Relaxed crystal structures

ScNi2Al2Si (P3m1), relaxed in r2SCAN:
{"group": "P3m1", "cell": {"a": 3.974, "c": 6.332}, "sites": [["Al", "1a", 0, 0, 0], ["Sc", "1a", 0, 0, 0.4857], ["Ni", "1b", "1/3", "2/3", 0.1605], ["Al", "1b", "1/3", "2/3", 0.7619], ["Si", "1c", "2/3", "1/3", 0.2293], ["Ni", "1c", "2/3", "1/3", 0.8593]]}

ScNi2Al2Si (P6/mmm), relaxed in r2SCAN:
{"group": "P6/mmm", "cell": {"a": 8.567, "c": 3.985}, "sites": [["Sc", "1a", 0, 0, 0], ["Sc", "2d", "1/3", "2/3", 0.5], ["Ni", "6l", 0.1843, 0.3686, 0], ["Al", "6k", 0.3016, 0, 0.5], ["Si", "3f", 0.5, 0, 0]]}

ScNi2Al2Si (P-62m), relaxed in r2SCAN:
{"group": "P-62m", "cell": {"a": 8.698, "c": 3.886}, "sites": [["Sc", "1a", 0, 0, 0], ["Sc", "2d", "1/3", "2/3", 0.5], ["Ni", "6j", 0.359, 0.1855, 0], ["Al", "3f", 0.495, 0, 0], ["Al", "3g", 0.2862, 0, 0.5], ["Si", "3g", 0.7003, 0, 0.5]]}

YNi2Al2Si (P6/mmm), relaxed in r2SCAN:
{"group": "P6/mmm", "cell": {"a": 8.827, "c": 4}, "sites": [["Y", "1a", 0, 0, 0], ["Y", "2d", "1/3", "2/3", 0.5], ["Ni", "6l", 0.1856, 0.3712, 0], ["Al", "6k", 0.2972, 0, 0.5], ["Si", "3f", 0.5, 0, 0]]}

ScNi2Al2Si (P6/mmm), relaxed in r2SCAN:
{"group": "P6/mmm", "cell": {"a": 8.708, "c": 7.784}, "sites": [["Sc", "2e", 0, 0, 0.2465], ["Sc", "2c", "1/3", "2/3", 0], ["Sc", "2d", "1/3", "2/3", 0.5], ["Ni", "12o", 0.1789, 0.3578, 0.2394], ["Al", "6i", 0.5, 0, 0.242], ["Al", "6k", 0.2984, 0, 0.5], ["Si", "6j", 0.2901, 0, 0]]}

ScNi2Al2Si (Cmcm), relaxed in r2SCAN:
{"group": "Cmcm", "cell": {"a": 3.892, "b": 22.845, "c": 3.887}, "sites": [["Sc", "4c", 0, 0.4281, 0.25], ["Si", "4c", 0, 0.029, 0.25], ["Ni", "4c", 0, 0.1236, 0.25], ["Ni", "4c", 0, 0.2462, 0.25], ["Al", "4c", 0, 0.6828, 0.25], ["Al", "4c", 0, 0.8172, 0.25]]}

ScNi2Al2Si (Cmmm), no spin, relaxed in r2SCAN:
{"group": "Cmmm", "cell": {"a": 3.928, "b": 22.399, "c": 3.929}, "sites": [["Ni", "2a", 0, 0, 0], ["Ni", "2c", 0.5, 0, 0.5], ["Al", "4i", 0, 0.4327, 0], ["Al", "4j", 0, 0.0672, 0.5], ["Ni", "4i", 0, 0.1249, 0], ["Sc", "4j", 0, 0.3221, 0.5], ["Si", "4i", 0, 0.221, 0]]}

ScNi2Al2Si (Pmmn), relaxed in r2SCAN:
{"group": "Pmmn", "origin": 2, "cell": {"a": 3.95, "b": 3.887, "c": 22.182}, "sites": [["Sc", "2a", 0.25, 0.25, 0.9507], ["Sc", "2b", 0.25, 0.75, 0.8159], ["Si", "2a", 0.25, 0.25, 0.0748], ["Si", "2b", 0.25, 0.75, 0.1407], ["Ni", "2b", 0.25, 0.75, 0.2378], ["Ni", "2b", 0.25, 0.75, 0.3635], ["Ni", "2b", 0.25, 0.75, 0.5001], ["Ni", "2b", 0.25, 0.75, 0.6331], ["Al", "2a", 0.25, 0.25, 0.2967], ["Al", "2a", 0.25, 0.25, 0.4323], ["Al", "2a", 0.25, 0.25, 0.5677], ["Al", "2a", 0.25, 0.25, 0.7036]]}

ScNi2SiB2 (Cmmm), relaxed in r2SCAN:
{"group": "Cmmm", "cell": {"a": 4.814, "b": 8.071, "c": 3.247}, "sites": [["Sc", "2a", 0, 0, 0], ["B", "4i", 0, 0.3198, 0], ["Si", "2c", 0.5, 0, 0.5], ["Ni", "4f", 0.25, 0.25, 0.5]]}
